Relaxed structures: amorphous Ta53Ga19Ge17Zr11 oxide

A learned potential made each cell by melting and quenching, and DFT then relaxed it at 0 K.

A cell of the glass, with its volume free (Ga6Ge5O67Ta16Zr4), relaxed in r2SCAN+rVV10:
98
Lattice="10.9294 0 0 0 10.9294 0 0 0 10.9294" pbc="T T T"
O 0.944 7.286 0.228
O 5.396 1.367 0.378
Ta 0.842 9.389 0.42
O 2.551 5.576 0.583
Ta 8.618 9.489 0.553
Ta 3.808 0.435 0.678
Ta 9.119 3.898 0.693
Ga 4.226 4.871 0.942
O 4.832 9.796 1.149
O 2.625 1.934 1.161
O 9.488 2.211 1.298
O 2.313 10.038 1.314
Zr 7.184 6.683 1.376
O 8.833 7.84 1.396
O 10.697 5.027 1.522
O 5.087 6.413 1.575
O 10.245 10.221 1.605
O 8.046 4.932 1.797
O 7.483 10.567 1.789
Ta 1.207 6.092 1.92
O 4.674 3.603 2.195
O 0.583 7.999 2.334
Ga 10.049 0.899 2.489
Ge 1.896 2.556 2.606
O 6.446 8.244 2.632
Ta 5.849 10.1 2.712
O 4.679 0.817 2.781
O 1.998 4.314 2.78
O 2.974 6.534 3.133
O 0.438 1.901 3.181
Ta 4.819 7.216 3.429
O 6.837 2.337 3.504
Ta 4.928 2.558 3.648
O 6.588 6.076 3.7
O 4.483 9.01 3.846
O 9.046 0.554 3.998
O 2.882 1.904 4.048
O 8.931 7.817 3.961
Ta 10.79 7.962 4.098
O 0.719 6.254 4.156
O 0.587 9.674 4.431
O 6.44 10.708 4.568
O 4.025 4.034 4.681
Ta 2.571 5.232 4.745
Ge 7.661 6.92 4.787
Ta 7.719 1.382 4.921
O 4.414 6.513 5.152
O 1.299 3.816 5.259
O 8.786 2.911 5.442
Ge 1.832 2.198 5.524
O 5.656 2.154 5.634
O 0.708 0.915 5.74
O 6.703 8.034 5.681
O 8.705 5.89 5.799
O 10.597 8.168 6.13
Zr 6.008 9.789 6.419
Ta 0.684 10.007 6.35
Ge 8.841 4.256 6.512
O 2.489 5.79 6.535
O 2.245 9.036 6.642
O 7.57 0.435 6.701
O 2.898 2.286 6.928
O 4.59 0.155 7.247
O 10.43 4.808 7.225
Zr 4.33 6.351 7.199
Ta 4.756 2.272 7.256
Ga 10.323 6.749 7.271
O 4.866 4.202 7.512
O 4.595 8.537 7.522
O 7.857 3.934 7.834
O 10.203 10.492 7.751
O 1.76 0.05 7.866
O 6.257 6.296 8.004
O 7.217 9.228 8.056
Ga 8.426 10.654 8.207
Ta 3.217 9.76 8.307
O 10.758 2.34 8.355
O 0.792 6.98 8.365
O 8.973 7.111 8.434
O 5.959 2.141 8.724
Ge 0.076 3.99 8.757
Ga 0.371 0.717 8.887
Ta 7.318 7.481 9.015
O 3.695 6.601 9.088
Zr 6.347 4.363 9.158
O 1.619 4.589 9.239
O 2.228 8.791 9.641
Ta 1.95 6.473 9.678
O 3.654 0.046 9.763
O 8.114 0.226 9.966
O 9.904 4.517 9.993
Ga 6.849 1.542 10.3
O 4.834 4.258 10.331
O 7.207 5.971 10.33
O 9.996 9.163 10.253
O 0.789 0.179 10.512
O 7.595 3.222 10.56
O 7.079 8.506 10.652

A cell of the glass, with its volume free (Ga6Ge6O67Ta16Zr3), relaxed in r2SCAN+rVV10:
98
Lattice="11.2211 0 0 0 11.2211 0 0 0 11.2211" pbc="T T T"
Ta 2.893 8.839 0.088
O 5.619 4.688 0.166
O 0.712 3.558 0.435
Ta 8.216 7.588 0.541
Ta 9.16 10.666 0.487
O 9.256 3.845 0.682
O 3.759 7.254 0.807
O 6.256 7.605 0.794
Ta 7.398 4.063 0.927
O 7.671 9.713 0.878
O 7.75 5.82 1.335
O 8.906 1.079 1.443
O 3.257 3.778 1.371
O 2.642 9.855 1.656
O 10.384 10.162 2.004
Ta 1.452 3.701 2.158
O 8.871 7.895 2.356
O 7.211 3.055 2.492
O 1.649 5.581 2.555
Zr 5.349 7.356 2.568
O 1.895 2.006 2.794
Ge 8.188 1.645 2.944
O 4.97 9.768 2.908
O 5.377 5.41 2.974
O 10.924 3.62 3.051
O 0.198 7.666 3.053
O 6.997 0.437 3.262
O 3.509 7.87 3.315
Ta 10.067 8.912 3.34
Ge 3.195 9.801 3.35
Ta 1.867 7 3.766
O 6.533 8.079 3.949
Ta 6.502 10.022 4.067
O 3.299 0.119 4.203
O 9.188 1.964 4.319
O 4.136 3.014 4.257
Ge 4.639 4.677 4.348
O 1.825 9.113 4.372
O 8.484 9.692 4.409
Ta 2.634 1.833 4.603
O 3.229 5.697 4.713
O 1.497 3.74 4.848
Ta 10.747 3.021 4.863
O 0.68 1.353 5.06
O 10.586 8.934 5.399
O 1.192 6.851 5.532
O 5.702 4.903 5.74
O 5.965 10.593 5.696
O 10.001 4.515 5.755
Ga 1.955 5.09 6.062
Ga 8.9 9.124 6.196
Ta 1.227 8.854 6.382
O 2.761 1.896 6.498
O 8.047 7.596 6.729
O 1.637 10.616 6.686
O 11.193 2.754 6.947
O 2.993 8.393 6.981
Ta 1.057 1.212 7.232
Ge 5.049 4.847 7.361
O 3.338 5.121 7.366
O 8.192 10.37 7.401
Ga 6.184 10.736 7.534
Ga 10.462 4.482 7.57
O 0.953 5.228 7.628
O 10.719 0.091 7.69
O 8.686 2.043 7.692
O 7.774 4.532 7.9
O 5.706 8.949 7.876
O 5.408 3.285 8.049
O 0.32 8.405 7.997
O 4.287 11.079 8.078
Ge 9.135 0.435 8.228
Ta 7.829 6.413 8.151
O 5.725 6.127 8.381
O 9.684 6.314 8.512
Ta 3.971 9.152 8.467
O 6.627 0.911 8.645
Ta 7.14 2.725 8.645
O 1.757 1.472 8.945
Ga 2.267 5.726 8.916
O 10.154 3.785 9.275
O 3.156 7.393 9.349
Ga 3.403 0.853 9.419
Zr 10.961 7.644 9.788
O 7.436 7.092 9.923
O 2.856 10.254 9.911
O 9.131 0.231 9.983
O 3.609 5.01 10.023
O 0.786 5.876 10.121
O 4.764 8.791 10.293
Zr 5.05 6.723 10.421
O 4.266 2.074 10.487
O 7.326 3.021 10.461
Ta 10.605 4.624 10.821
O 9.592 8.837 10.807
O 1.128 8.39 11.025
Ge 4.102 3.694 11.098
O 9.779 6.402 11.191

A cell of the glass, with its volume free (Ga6Ge5O70Ta18Zr3), relaxed in r2SCAN+rVV10:
102
Lattice="11.2218 0 0 0 11.2218 0 0 0 11.2218" pbc="T T T"
O 6.547 9.195 0.125
Ga 9.717 3.21 0.174
Ta 5.607 5.144 0.207
O 8.345 7.331 0.514
Zr 6.308 2 0.654
O 8.474 1.937 0.979
Ge 2.016 8.213 0.994
O 2.689 9.782 1.006
O 4.821 0.667 1.272
O 5.771 6.733 1.421
O 10.918 3.392 1.513
Ta 7.116 8.252 1.62
O 2.043 1.208 1.742
O 0.412 8.285 1.729
O 5.952 3.937 1.87
O 2.951 7.146 2.02
O 4.988 9.084 2.368
O 7.228 10.095 2.397
O 6.695 1.465 2.738
O 10.905 5.794 2.738
Ge 8.464 1.703 2.779
Ta 5.541 10.857 2.815
O 8.836 7.866 3.017
Ta 4.467 7.284 3.132
Ta 10.904 3.964 3.312
Ta 10.794 7.608 3.258
Ta 2.248 1.385 3.478
O 3.949 2.434 3.528
O 9.188 3.103 3.478
O 9.276 0.396 3.579
O 6.474 7.533 3.648
Ta 5.286 3.696 3.696
O 4.579 5.442 3.703
O 1.268 3.064 3.806
O 3.515 11.042 3.811
O 0.765 0.47 4.34
O 10.835 9.33 4.272
O 6.869 3.268 4.619
O 0.974 7.287 4.617
O 3.794 8.13 4.587
O 5.968 11.045 4.67
Ta 7.915 7.74 4.878
Ta 10.356 11.026 5.013
O 10.389 4.721 5.056
O 8.195 9.614 5.056
Ga 3.372 9.806 5.213
O 9.764 7.237 5.283
O 4.836 3.795 5.755
O 1.739 9.71 5.946
O 7.697 6.038 5.953
O 10.277 1.439 6.108
O 2.183 4.904 6.226
Ta 0.541 8.286 6.166
Ta 6.681 10.239 6.23
Ta 9.584 5.552 6.544
O 6.754 8.288 6.45
Ta 6.721 3.322 6.588
O 4.591 10.032 6.571
O 8.651 3.523 6.698
O 10.451 9.793 6.722
Ge 3.903 4.922 6.762
O 8.068 0.129 6.858
O 4.65 6.445 6.944
O 6.213 1.748 7.427
O 10.838 6.818 7.395
O 10.881 4.259 7.483
O 1.787 7.791 7.622
Ta 10.156 2.434 7.69
Ge 1.485 4.198 7.686
O 6.206 4.557 7.822
O 1.113 2.438 7.934
Zr 6.484 6.617 7.901
O 3.445 3.886 8.169
O 8.612 5.542 8.317
O 6.27 10.33 8.265
Ga 4.436 9.557 8.371
O 10.812 0.747 8.561
Ga 10.209 10.231 8.568
Ta 7.401 0.751 8.727
O 8.595 2.18 8.839
O 5.393 8.097 8.939
O 8.061 7.765 9.005
O 1.56 5.217 9.164
Ta 0.78 7.256 9.185
O 11.115 8.878 9.338
O 8.55 10.501 9.373
Ga 7.016 9.11 9.613
O 3.642 10.626 9.552
Ge 0.881 1.703 9.676
O 10.778 2.882 9.918
Ga 2.97 4.139 9.972
O 6.523 5.949 10.03
O 10.555 6.337 10.149
Ta 8.712 6.194 10.16
O 6.458 0.815 10.319
O 2.443 2.422 10.376
O 1.078 0.241 10.577
O 1.98 7.532 10.622
O 5.58 3.372 10.665
O 8.479 4.53 11.098
O 3.801 5.28 11.113
Zr 2.979 0.196 11.206

A cell of the glass, with its volume free (Ga6Ge5O67Ta16Zr4), relaxed in r2SCAN+rVV10:
98
Lattice="10.9471 0 0 0 10.9471 0 0 0 10.9471" pbc="T T T"
O 7.246 3.383 0.037
O 0.244 6.576 0.117
Ta 2.901 10.044 0.152
O 4.904 2.007 0.566
O 2.23 3.124 0.893
O 10.128 3.938 0.993
O 8.621 7.128 1.123
O 1.332 10.762 1.097
O 8.65 1.219 1.18
Ge 4.594 5.189 1.183
O 3.247 6.349 1.249
Ta 8.463 3.078 1.45
Ta 1.528 7.09 1.409
O 5.98 6.148 1.565
O 3.842 9.466 1.644
Ta 7.823 10.477 1.727
O 9.611 9.783 1.996
O 5.832 0.033 2.221
O 8.191 4.903 2.324
O 4.383 3.894 2.387
O 0.869 5.692 2.413
Ge 0.338 10.086 2.353
Ta 5.074 1.889 2.463
O 6.864 8.658 2.527
O 6.772 2.718 2.578
O 1.085 8.494 2.611
Ga 2.397 3.463 2.722
Ta 7.464 6.678 2.69
Zr 10.179 4.825 3.141
O 3.296 1.82 3.278
Ta 5.03 9.222 3.289
O 9.135 2.918 3.424
O 8.013 0.229 3.547
O 0.733 3.292 3.631
O 0.56 0.288 3.7
O 4.143 7.558 3.692
O 9.207 6.718 3.756
O 2.669 4.784 4.073
O 3.809 10.367 4.135
O 6.63 6.281 4.345
O 5.517 1.437 4.351
Zr 7.634 1.955 4.389
Ta 3.271 6.336 4.938
O 10.922 5.296 5.023
O 5.989 9.33 4.987
Ta 3.716 1.048 5.175
Ge 0.647 10.771 5.363
O 6.328 3.585 5.509
Ta 1.111 3.758 5.523
O 2.338 2.258 5.6
Ga 9.663 6.529 5.573
O 0.048 9.158 5.61
O 2.1 7.518 5.727
Ta 6.572 5.461 6.135
O 4.62 5.897 6.051
O 2.301 10.696 6.061
O 8.41 5.328 6.19
O 8.386 9.526 6.34
O 7.884 1.885 6.415
O 10.716 2.993 6.533
O 2.266 4.949 6.506
Ge 6.74 9.014 6.512
O 10.617 0.378 6.72
O 4.772 1.467 6.701
Ga 2.398 8.947 6.824
O 6.491 7.337 7.061
O 9.852 7.465 7.064
O 4.174 8.788 7.183
Ta 6.178 2.656 7.319
Ta 10.019 9.313 7.353
Zr 9.486 1.813 7.779
O 6.189 4.469 7.821
O 1.054 9.018 8.111
O 6.382 9.68 8.161
Ga 2.52 5.303 8.275
O 9.177 10.806 8.579
O 7.424 1.981 8.714
Ta 4.976 7.96 8.703
O 0.857 5.958 8.766
O 3.778 6.537 8.772
O 5.008 2.412 9.048
O 2.251 3.625 9.033
O 10.121 2.944 9.244
O 9.802 8.382 9.327
Ga 0.638 7.702 9.432
Ga 7.574 10.418 9.411
O 8.971 5.704 9.672
O 6.569 7.366 9.733
O 4.201 9.142 9.921
Zr 10.587 4.696 10.002
O 2.976 0.802 10.229
Ge 6.307 2.083 10.235
Ta 3.28 2.753 10.331
Ta 8.364 7.433 10.292
O 4.372 4.401 10.608
O 6.69 0.429 10.689
O 1.785 8.469 10.767
O 7.961 9.353 10.929

A cell of the glass, with its volume free (Ga6Ge6O67Ta16Zr3), relaxed in r2SCAN+rVV10:
98
Lattice="11.226 0 0 0 11.226 0 0 0 11.226" pbc="T T T"
Zr 6.01 7.9 0.043
Ta 4.091 4.928 0.059
Ta 1.254 1.626 0.205
O 9.116 9.817 0.164
O 2.43 5.639 0.317
Ta 9.264 0.351 0.53
O 10.591 2.388 0.559
O 7.847 7.557 0.624
O 1.966 8.438 0.707
O 2.129 11.22 0.862
O 4.479 1.582 1.142
O 9.686 5.162 1.138
O 4.603 9.007 1.1
O 10.796 7.419 1.18
Ga 1.452 6.821 1.344
O 7.479 0.799 1.459
Ta 6.35 2.241 1.623
O 2.056 2.574 1.628
O 4.61 4.06 1.601
O 5.554 6.846 2.046
O 7.572 3.653 2.083
O 9.822 0.321 2.436
Ga 4.1 8.021 2.636
O 0.592 5.69 2.667
O 2.822 6.705 2.739
Ta 3.595 2.661 2.842
Ta 9.987 6.821 2.86
O 10.107 8.815 3.059
O 3.066 9.476 3.189
O 5.449 2.286 3.319
O 8.14 7.21 3.284
Ge 6.493 6.735 3.499
Ge 7.91 4.161 3.71
O 3.025 4.167 3.83
O 9.431 5.039 3.913
Ge 1.911 5.558 3.91
Ta 10.301 10.447 3.884
O 0.81 10.963 3.9
O 2.985 1.291 4.001
O 6.56 5.158 4.271
O 5.335 7.936 4.274
Ta 2.7 10.663 4.483
O 10.838 7.003 4.587
O 8.178 2.724 4.662
O 0.816 4.547 5.116
O 2.088 6.795 5.207
O 4.454 10.503 5.29
O 9.342 0.204 5.422
Ga 10.413 5.395 5.555
O 10.623 9.258 5.629
Ge 5.072 8.956 5.761
O 1.888 9.549 5.824
Ta 9.327 2.108 6.031
Ta 0.868 7.95 6.042
O 11.173 2.173 6.095
Ga 1.248 3.398 6.504
O 6.589 9.084 6.529
O 9.427 4.166 6.644
O 3.864 8.22 6.75
O 7.829 6.488 6.793
Ga 9.854 10.309 6.948
O 10.687 6.648 7.007
O 2.668 2.893 7.532
O 8.462 1.695 7.572
O 1.654 7.59 7.84
O 8.758 9.253 7.856
O 0.809 4.525 8.016
Ta 8.403 5.191 7.995
Ta 7.333 8.07 8.001
O 11.084 11.1 8.001
O 5.598 6.938 8.13
O 6.923 4.164 8.193
Ta 3.798 7.247 8.39
Ga 0.496 6.301 8.538
O 5.567 1.483 8.781
O 3.044 5.555 8.942
Ge 2.276 3.857 8.972
Zr 7.313 2.352 9.163
O 8.491 6.728 9.215
Ge 0.323 10.253 9.443
O 10.85 8.675 9.594
O 6.746 8.797 9.63
O 2.04 10.039 9.566
O 9.067 3.961 9.66
O 3.938 8.266 9.912
O 2.537 1.462 10.023
O 3.802 3.5 10.052
O 10.969 5.956 10.171
O 8.474 1.181 10.28
Ta 4.475 1.474 10.323
O 1.063 3.459 10.351
O 4.55 10.878 10.521
O 5.435 6.05 10.714
O 11.118 0.199 10.772
Zr 9.529 7.756 10.825
O 6.182 2.654 10.93
Ta 10.395 4.21 10.982
Ta 3.017 9.757 11.197

A cell of the glass, with its volume free (Ga5Ge5O68Ta17Zr4), relaxed in r2SCAN+rVV10:
99
Lattice="11.1548 0 0 0 11.1548 0 0 0 11.1548" pbc="T T T"
O 2.445 6.076 0.066
O 5.685 4.943 0.172
O 1.576 2.397 0.258
O 10.204 0.759 0.489
Ta 5.94 8.499 0.594
O 1.885 10.651 0.564
Ta 4.807 3.01 0.842
O 10.57 4.226 0.852
Zr 1.585 4.497 0.903
O 7.321 6.966 0.97
Ga 2.401 1.059 1.307
O 4.186 1.325 1.357
Ge 1.306 8.944 1.435
O 3.297 3.91 1.617
O 8.273 4.72 2.049
O 5.112 6.873 1.964
O 11.017 9.79 1.973
Ta 6.475 5.461 2.081
O 0.795 7.267 2.096
O 5.433 9.414 2.082
Ta 10.459 0.428 2.318
O 5.815 3.684 2.326
O 2.606 9.185 2.583
Ga 4.04 8.14 2.744
O 1.334 1.107 2.835
Ta 9.929 4.219 2.788
O 10.166 2.334 2.855
O 0.829 4.602 2.9
O 8.846 11.094 3.148
O 10.071 5.945 3.733
Ta 0.737 6.444 3.767
O 2.801 6.604 3.806
O 6.511 5.744 3.981
O 11.02 11.101 4.32
O 4.627 8.246 4.516
Ta 1.342 1.175 4.809
O 3.028 2.08 4.815
O 9.175 3.859 4.783
O 0.421 8.097 4.796
O 5.495 0.382 4.945
Ta 9.203 10.81 5.064
O 7.797 9.633 5.193
Ge 3.612 6.985 5.311
O 5.855 3.355 5.502
Ge 6.112 5.095 5.54
Zr 5.841 9.541 5.486
Ta 4.713 1.873 5.661
O 1.235 5.549 5.719
O 8.835 1.273 5.822
O 0.227 2.292 5.813
O 1.906 10.885 5.909
O 4.485 5.659 6.021
Ta 1.086 9.119 6.196
Ta 9.588 3.034 6.331
O 6.393 7.74 6.339
O 2.686 8.077 6.313
O 10.3 9.998 6.473
O 7.399 5.379 6.688
O 5.052 9.9 7.206
O 9.469 7.448 7.313
O 4.365 1.447 7.385
Ta 1.184 4.991 7.479
Ta 7.646 7.117 7.509
O 10.538 4.327 7.611
O 8.27 2.903 7.662
O 2.259 3.46 7.716
O 0.6 8.609 7.892
O 7.852 9.039 8.21
Ta 9.915 9.151 8.437
O 1.731 6.46 8.463
O 6.472 0.706 8.728
Zr 4.423 10.866 8.742
O 6.134 3.976 8.772
O 4.18 6.045 8.962
O 3.097 9.237 9.057
O 8.962 10.95 9.112
O 0.052 2.064 9.162
Ta 7.117 2.408 9.222
O 2.593 0.702 9.304
O 6.859 6.74 9.298
O 0.063 10.536 9.333
Ta 2.139 2.571 9.483
Ge 5.636 5.422 9.637
Ga 7.259 10.225 9.555
O 1.029 4.305 9.838
Ge 10.195 0.818 9.896
Ta 2.889 7.259 9.858
Zr 10.15 3.982 10.011
O 9.031 5.524 10.024
O 9.879 8.153 9.974
Ga 1.732 10.14 9.955
O 8.854 2.331 10.107
O 3.763 3.146 10.198
O 5.525 10.065 10.298
Ga 8.464 7.178 10.664
O 4.473 7.794 10.827
O 6.32 2.334 10.932
O 1.487 8.402 10.869
O 7.669 9.035 10.979
